Relaxed structures from a DFT study of the reaction O-H* + SiMe3(OEt) → O-SiMe3* + EtOH (first ligand exchange) on hydroxylated monoclinic HfO2(-111), with 2.3 terminal OH and 2.3 bridging OH per nm²

They can include metastable forms and reference structures, such as a clean host or a free molecule. Learned potentials proposed many of the starting structures, and made any amorphous part.

A slab (C3H20Hf36O78Si), relaxed in r2SCAN+rVV10 with the first 45 atoms held:
138
Lattice="11.8704 0 0 -4.9449 11.0328 0 0 0 27.5" pbc="T T F"
H 5.751 0.775 6.004
H 0.148 4.439 6
H 6.411 8.122 6.001
O 6.536 0.742 6.556
O 0.933 4.409 6.553
O 7.196 8.091 6.554
H 7.313 2.317 6.789
H 1.708 5.995 6.787
H -3.897 9.674 6.787
O 7.827 3.063 7.194
O 2.221 6.74 7.193
O -3.384 10.418 7.194
O 10.59 0.437 7.717
O 4.985 4.115 7.717
O -0.62 7.793 7.717
O 4.18 0.523 7.891
O -1.425 4.201 7.891
O 4.84 7.878 7.891
O 1.743 1.992 8.309
Hf 9.5 2.307 8.263
O 8.008 5.67 8.308
Hf 3.895 5.984 8.263
O 2.403 9.348 8.307
Hf -1.71 9.662 8.263
Hf 6.26 0.164 8.485
O 8.253 0.694 8.528
Hf 3.756 2.563 8.468
Hf 0.655 3.841 8.484
O 2.648 4.372 8.528
Hf -1.849 6.241 8.467
Hf 6.92 7.519 8.484
O -2.957 8.05 8.527
Hf 4.416 9.918 8.467
Hf 0.508 0.409 8.787
Hf 6.774 4.087 8.787
Hf 1.168 7.764 8.787
O 5.817 2.115 9.188
O 0.213 5.793 9.187
O 6.478 9.47 9.187
O -0.555 2.245 9.378
O 5.71 5.923 9.378
O 0.105 9.6 9.378
O 8.502 3.201 9.728
O 2.897 6.879 9.728
O -2.708 10.556 9.728
O 3.708 2.786 10.427
O -1.911 6.451 10.434
O 4.372 10.134 10.442
O 6.623 0.14 10.8
O 1.007 3.84 10.773
O 7.286 7.525 10.805
O 0.201 0.291 10.949
O 6.469 3.98 10.938
O 0.862 7.663 10.946
Hf 5.497 1.974 11.29
Hf -0.112 5.655 11.282
Hf 6.155 9.336 11.298
Hf -0.27 2.285 11.537
Hf 5.998 5.966 11.547
O 4.221 0.415 11.557
O -1.389 4.084 11.587
O 4.881 7.77 11.569
Hf 0.377 9.642 11.597
O 9.633 1.658 11.711
O 4.037 5.372 11.708
O -1.6 9.036 11.692
Hf -2.69 10.871 11.738
Hf 8.511 3.48 11.755
Hf 2.903 7.187 11.758
Hf 8.354 0.102 12.003
Hf 2.759 3.813 11.965
Hf -2.847 7.469 12.008
O 1.77 1.826 12.312
O 8.022 5.457 12.353
O 2.417 9.152 12.376
O 7.229 1.943 12.51
O 1.631 5.643 12.494
O -3.972 9.321 12.578
O 4.548 2.987 12.833
O -1.074 6.641 12.835
O 5.194 10.254 12.893
O -0.262 2.586 13.557
O 6.028 6.354 13.585
O 0.366 9.939 13.622
O -2.335 10.955 13.838
O 8.814 3.508 13.92
O 3.229 7.212 13.925
O 2.448 3.697 14.053
O -3.214 7.316 14.105
O 3.088 11.026 14.099
Hf 1.499 1.726 14.461
Hf 7.763 5.355 14.492
Hf 2.09 9.058 14.522
Hf -3.52 9.382 14.747
O 0.241 0.151 14.814
O 5.564 1.389 14.826
Hf 7.561 1.911 14.818
Hf 4.506 3.224 14.791
O 0.02 5.037 14.763
Hf 2.006 5.617 14.805
Hf -1.102 6.834 14.789
Hf 5.176 10.583 14.839
Hf -1.251 3.447 15.041
O 6.51 3.771 14.953
O 0.917 7.431 14.997
Hf 5.022 7.169 15.074
O -1.503 8.793 15.176
O 6.403 8.816 15.176
Hf -0.714 10.828 15.195
O 9.679 1.553 15.429
O 4.087 5.287 15.428
O 3.933 9.022 15.543
O 3.249 1.768 15.571
O -2.343 5.296 15.59
O 0.434 2.677 16.1
O 6.705 6.272 16.101
O 1.051 10.052 16.144
O -2.602 10.428 16.442
H 0.954 3.43 16.489
H 1.566 10.792 16.549
O 1.737 4.982 16.728
O 7.328 1.367 16.763
H 1.911 0.151 16.855
H 2.541 4.919 17.249
H 8.141 1.32 17.273
Si 6.821 6.32 17.754
H -3.586 8.344 17.847
H -2.652 6.845 17.921
H 5.1 8.14 17.872
H 4.348 6.54 18.041
H 6.131 3.956 18.092
H 7.879 4.118 18.073
C 5.226 7.14 18.304
C 8.299 7.331 18.257
C 6.957 4.59 18.422
H 8.358 7.422 19.345
H 5.198 7.272 19.388
H 6.976 4.584 19.514

A slab (C3H20Hf36O78Si), relaxed in r2SCAN+rVV10 with the first 45 atoms held:
138
Lattice="11.8704 0 0 -4.9449 11.0328 0 0 0 27.5" pbc="T T F"
H 5.751 0.775 6.004
H 0.148 4.439 6
H 6.411 8.122 6.001
O 6.536 0.742 6.556
O 0.933 4.409 6.553
O 7.196 8.091 6.554
H 7.313 2.317 6.789
H 1.708 5.995 6.787
H -3.897 9.674 6.787
O 7.827 3.063 7.194
O 2.221 6.74 7.193
O -3.384 10.418 7.194
O 10.59 0.437 7.717
O 4.985 4.115 7.717
O -0.62 7.793 7.717
O 4.18 0.523 7.891
O -1.425 4.201 7.891
O 4.84 7.878 7.891
O 1.743 1.992 8.309
Hf 9.5 2.307 8.263
O 8.008 5.67 8.308
Hf 3.895 5.984 8.263
O 2.403 9.348 8.307
Hf -1.71 9.662 8.263
Hf 6.26 0.164 8.485
O 8.253 0.694 8.528
Hf 3.756 2.563 8.468
Hf 0.655 3.841 8.484
O 2.648 4.372 8.528
Hf -1.849 6.241 8.467
Hf 6.92 7.519 8.484
O -2.957 8.05 8.527
Hf 4.416 9.918 8.467
Hf 0.508 0.409 8.787
Hf 6.774 4.087 8.787
Hf 1.168 7.764 8.787
O 5.817 2.116 9.188
O 0.213 5.793 9.187
O 6.478 9.47 9.187
O -0.556 2.245 9.378
O 5.71 5.923 9.378
O 0.104 9.6 9.378
O 8.502 3.201 9.728
O 2.897 6.879 9.728
O -2.708 10.556 9.728
O 3.708 2.786 10.427
O -1.911 6.451 10.434
O 4.372 10.133 10.442
O 6.622 0.14 10.799
O 1.007 3.839 10.773
O 7.286 7.524 10.805
O 0.201 0.291 10.949
O 6.47 3.98 10.938
O 0.862 7.663 10.946
Hf 5.497 1.975 11.29
Hf -0.112 5.655 11.282
Hf 6.155 9.335 11.297
Hf -0.269 2.285 11.537
Hf 5.998 5.967 11.547
O 4.221 0.415 11.556
O -1.389 4.084 11.587
O 4.881 7.77 11.568
Hf 0.377 9.642 11.597
O 9.633 1.659 11.71
O 4.037 5.371 11.709
O -1.6 9.036 11.693
Hf -2.69 10.871 11.738
Hf 8.511 3.481 11.755
Hf 2.903 7.187 11.758
Hf 8.353 0.102 12.001
Hf 2.76 3.813 11.966
Hf -2.848 7.468 12.008
O 1.77 1.826 12.313
O 8.022 5.457 12.353
O 2.416 9.152 12.375
O 7.229 1.943 12.509
O 1.631 5.642 12.494
O -3.971 9.321 12.577
O 4.548 2.986 12.836
O -1.074 6.64 12.835
O 5.194 10.255 12.891
O -0.261 2.587 13.556
O 6.029 6.356 13.585
O 0.367 9.942 13.622
O -2.334 10.955 13.839
O 8.813 3.507 13.919
O 3.229 7.212 13.924
O 2.448 3.697 14.055
O -3.214 7.316 14.106
O 3.087 11.027 14.097
Hf 1.499 1.726 14.461
Hf 7.761 5.355 14.493
Hf 2.09 9.059 14.52
Hf -3.52 9.381 14.746
O 0.242 0.151 14.814
O 5.565 1.389 14.831
Hf 7.562 1.911 14.815
Hf 4.506 3.224 14.793
O 0.021 5.036 14.764
Hf 2.006 5.617 14.806
Hf -1.102 6.833 14.79
Hf 5.177 10.583 14.836
Hf -1.251 3.447 15.041
O 6.51 3.771 14.951
O 0.917 7.431 14.996
Hf 5.021 7.172 15.073
O -1.501 8.793 15.175
O 6.403 8.816 15.173
Hf -0.714 10.827 15.197
O 9.681 1.552 15.426
O 4.086 5.289 15.428
O 3.933 9.024 15.538
O 3.249 1.766 15.573
O -2.343 5.293 15.588
O 0.434 2.678 16.1
O 6.698 6.267 16.102
O 1.053 10.052 16.144
O -2.604 10.419 16.445
H 0.953 3.429 16.491
H 1.567 10.791 16.549
O 1.738 4.989 16.73
O 7.341 1.372 16.765
H 1.906 0.139 16.861
H 8.164 1.307 17.257
H 2.541 4.933 17.255
Si 6.732 6.276 17.759
H 4.299 6.9 17.886
H -3.41 8.059 17.916
H 5.326 8.348 17.92
H 7.292 3.866 17.986
H 5.564 4.134 18.125
H -2.702 6.444 18.05
C 8.314 7.061 18.34
C 5.248 7.311 18.257
C 6.541 4.542 18.4
H 5.147 7.338 19.345
H 8.332 7.163 19.428
H 6.62 4.506 19.49

A slab (C3H20Hf36O78Si), relaxed in r2SCAN+rVV10 with the first 45 atoms held:
138
Lattice="11.8704 0 0 -4.9449 11.0328 0 0 0 27.5" pbc="T T F"
H 5.751 0.775 6.004
H 0.148 4.439 6
H 6.411 8.122 6.001
O 6.536 0.742 6.556
O 0.933 4.409 6.553
O 7.196 8.091 6.554
H 7.313 2.317 6.789
H 1.708 5.995 6.787
H -3.897 9.674 6.787
O 7.827 3.063 7.194
O 2.221 6.74 7.193
O -3.384 10.418 7.194
O 10.59 0.437 7.717
O 4.985 4.115 7.717
O -0.62 7.793 7.717
O 4.18 0.523 7.891
O -1.425 4.201 7.891
O 4.84 7.878 7.891
O 1.743 1.992 8.309
Hf 9.5 2.307 8.263
O 8.008 5.67 8.308
Hf 3.895 5.984 8.263
O 2.403 9.348 8.307
Hf -1.71 9.662 8.263
Hf 6.26 0.164 8.485
O 8.253 0.694 8.528
Hf 3.756 2.563 8.468
Hf 0.655 3.841 8.484
O 2.648 4.372 8.528
Hf -1.849 6.241 8.467
Hf 6.92 7.519 8.484
O -2.957 8.05 8.527
Hf 4.416 9.918 8.467
Hf 0.508 0.409 8.787
Hf 6.774 4.087 8.787
Hf 1.168 7.764 8.787
O 5.817 2.115 9.188
O 0.213 5.793 9.187
O 6.478 9.47 9.187
O -0.555 2.245 9.378
O 5.71 5.923 9.378
O 0.105 9.6 9.378
O 8.502 3.201 9.728
O 2.897 6.879 9.728
O -2.708 10.556 9.728
O 3.702 2.774 10.434
O -1.905 6.459 10.437
O 4.361 10.127 10.432
O 6.615 0.147 10.786
O 1.011 3.83 10.786
O 7.278 7.499 10.785
O 0.203 0.301 10.941
O 6.473 3.981 10.941
O 0.865 7.655 10.938
Hf 5.491 1.975 11.295
Hf -0.117 5.66 11.296
Hf 6.157 9.328 11.292
Hf -0.264 2.28 11.544
Hf 6 5.96 11.55
Hf 0.391 9.633 11.547
O 4.223 0.413 11.61
O -1.384 4.093 11.595
O 4.884 7.765 11.596
O 9.633 1.677 11.696
Hf 8.514 3.496 11.749
O 4.028 5.36 11.694
O -1.582 9.036 11.688
Hf 2.908 7.174 11.75
Hf -2.702 10.845 11.756
Hf 8.362 0.113 11.982
Hf 2.756 3.799 11.985
Hf -2.854 7.482 12.004
O 1.777 1.794 12.352
O 8.037 5.476 12.358
O 2.43 9.146 12.355
O 7.239 1.951 12.499
O 1.632 5.635 12.505
O -3.977 9.303 12.495
O 4.549 2.997 12.846
O -1.064 6.676 12.856
O 5.193 10.311 12.851
O -0.258 2.589 13.563
O 6.017 6.279 13.587
O 0.392 9.91 13.577
O 8.816 3.532 13.914
O 3.224 7.204 13.925
O -2.391 10.877 13.93
O 2.435 3.668 14.082
O -3.18 7.35 14.123
O 3.087 11.021 14.079
Hf 1.48 1.692 14.5
Hf 7.756 5.36 14.501
Hf 2.136 9.041 14.507
O 5.604 1.392 14.757
Hf 7.599 1.929 14.79
Hf 4.501 3.209 14.807
O 0.002 5.076 14.767
Hf 1.995 5.609 14.809
Hf -1.104 6.89 14.819
Hf 5.159 10.573 14.806
O 0.215 0.134 14.859
O 6.287 8.757 14.88
Hf -3.6 9.32 14.864
Hf -1.247 3.47 15.037
O 6.516 3.765 14.96
O 0.917 7.452 14.991
Hf -0.592 10.823 15.045
Hf 5.007 7.158 15.053
O 9.672 1.571 15.397
O 4.065 5.25 15.407
O -1.506 8.898 15.395
O 3.27 1.67 15.57
O -2.34 5.326 15.586
O 3.915 9.028 15.562
O 0.426 2.704 16.099
O 6.672 6.266 16.111
O 1.091 10.071 16.107
H 0.942 3.446 16.507
H 1.606 10.818 16.505
O 7.33 1.378 16.737
O 1.716 5.028 16.742
O -3.732 9.408 16.845
H 8.139 1.309 17.251
H 2.505 4.984 17.288
H -2.922 9.269 17.339
H 4.851 4.229 17.724
H 6.486 3.552 17.78
Si 6.51 6.057 17.756
H 4.275 7.25 17.766
H 5.642 8.363 18.013
C 5.849 4.359 18.154
H 8.913 5.699 18.163
C 5.26 7.364 18.243
H 8.448 7.373 18.497
C 8.139 6.332 18.603
H 5.756 4.232 19.237
H 5.057 7.329 19.317
H 8.072 6.099 19.668
